Relaxed structures from a DFT study of the aqueous cleavage of the Si-H bond of Si(OSiH3)3-H (a cluster model of silicon's native oxide) by H2F3⁻; 3 further explicit waters

They can include metastable forms and fragments. Learned potentials proposed many of the starting structures.

The reactants' complex (3 F, 18 H, 6 O and 4 Si atoms, charge -1, singlet), relaxed in B3LYP-D4 in a continuum of water:
31
pbc="F F F"
Si 2.583 0.587 -2.328
O 1.419 1.565 -1.69
Si 0.776 2.319 -0.408
O 1.823 2.428 0.825
Si 2.686 1.78 2.071
O -0.569 1.504 0.056
Si -1.403 1.067 1.423
H 0.393 3.675 -0.813
F 1.795 -0.721 0.463
F -3.919 -1.028 -1.348
F -3.906 -2.12 0.657
O -1.43 -0.357 -2.012
O -1.557 -3.215 1.189
O 0.121 -2.082 -0.615
H 2.962 1.16 -3.642
H 2.049 -0.776 -2.533
H 3.774 0.555 -1.449
H 3.843 1.015 1.56
H 3.176 2.916 2.888
H 1.817 0.922 2.908
H -2.843 1.088 1.09
H -1.111 2.037 2.504
H -0.998 -0.291 1.844
H -2.368 -0.576 -1.791
H -3.917 -1.57 -0.347
H -1.215 0.415 -1.458
H -0.463 -1.492 -1.163
H -2.453 -2.834 1.006
H -1.653 -4.169 1.045
H 1.071 -1.291 0.018
H -0.482 -2.509 0.05

The products' complex (3 F, 18 H, 6 O and 4 Si atoms, charge -1, singlet), relaxed in B3LYP-D4 in a continuum of water:
31
pbc="F F F"
Si 0.078 -0.627 2.866
O -0.319 -0.938 1.299
Si 0.521 -0.877 -0.131
O 0.581 0.567 -0.986
Si 1.766 1.729 -1.035
O 1.31 -2.219 -0.708
Si 2.839 -2.806 -0.537
H 2.449 -0.695 -3.636
F -0.89 -1.328 -0.989
F -1.915 3.08 0.577
F 1.975 -0.392 0.732
O -1.871 1.747 -1.418
O -3.258 1.06 1.935
O -3.394 -0.306 -0.494
H 0.463 0.793 3.059
H -1.129 -0.909 3.68
H 1.178 -1.503 3.338
H 1.888 2.443 0.256
H 3.074 1.161 -1.43
H 1.327 2.695 -2.072
H 2.909 -4.049 -1.343
H 3.142 -3.139 0.876
H 3.855 -1.854 -1.046
H -2.54 1.041 -1.21
H 1.732 -0.947 -3.611
H -4.105 1.386 2.274
H -1.007 1.269 -1.384
H -2.809 1.852 1.572
H -1.878 2.527 -0.305
H -3.401 0.072 0.416
H -2.572 -0.835 -0.542

An intermediate (3 F, 18 H, 6 O and 4 Si atoms, charge -1, singlet), relaxed in B3LYP-D4 in a continuum of water:
31
pbc="F F F"
Si -0.777 2.39 -2.896
O -0.648 0.958 -2.097
Si 0.185 0.357 -0.789
O -0.636 -1.235 -0.97
Si -2.195 -1.482 -1.484
O -0.547 0.63 0.698
Si -0.705 2.006 1.61
H 1.486 -0.326 -0.876
F 0.824 -3.129 -0.728
F 3.126 -0.884 2.157
F 1.08 1.888 -0.63
O 3.4 1.583 0.878
O 1.458 -2.581 1.87
O -0.972 -1.549 2.345
H 0.511 2.775 -3.523
H -1.79 2.198 -3.962
H -1.228 3.477 -1.995
H -3.109 -0.478 -0.892
H -2.59 -2.836 -1.024
H -2.299 -1.436 -2.962
H 0.578 2.397 2.237
H -1.68 1.678 2.678
H -1.233 3.126 0.799
H 2.394 -1.606 2.012
H 0.194 -2.325 -0.844
H 3.257 0.712 1.297
H 2.596 1.733 0.343
H 1.372 -2.845 0.928
H 0.555 -2.227 2.105
H -0.934 -0.826 1.677
H -1.673 -2.145 2.039

An intermediate (3 F, 18 H, 6 O and 4 Si atoms, charge -1, singlet), relaxed in B3LYP-D4 in a continuum of water:
31
pbc="F F F"
Si 0.739 -1.934 -1.067
O 0.513 -0.341 -0.697
Si -0.83 0.308 0.333
O -1.483 -1.327 0.39
Si -2.955 -1.957 0.121
O 0.181 -0.089 1.832
Si -0.282 -1.189 2.977
H -1.942 0.871 1.181
F -0.056 1.834 0.261
F -1.719 0.701 -1.138
F 2.346 0.847 1.955
O -0.449 2.5 -2.703
O 1.777 1.352 -1.961
O 3.13 2.455 -0.044
H 1.982 -1.958 -1.888
H -0.341 -2.516 -1.9
H 0.974 -2.787 0.119
H -3.036 -3.285 0.786
H -4.041 -1.098 0.67
H -3.23 -2.158 -1.328
H -0.026 -2.594 2.585
H -1.711 -1.028 3.333
H 0.538 -0.898 4.183
H 1.342 0.426 1.885
H 2.836 1.905 0.723
H -0.997 1.872 -2.172
H -0.693 2.339 -3.627
H 1.021 1.921 -2.318
H 1.253 0.591 -1.4
H 2.861 3.361 0.173
H 2.299 1.879 -1.265
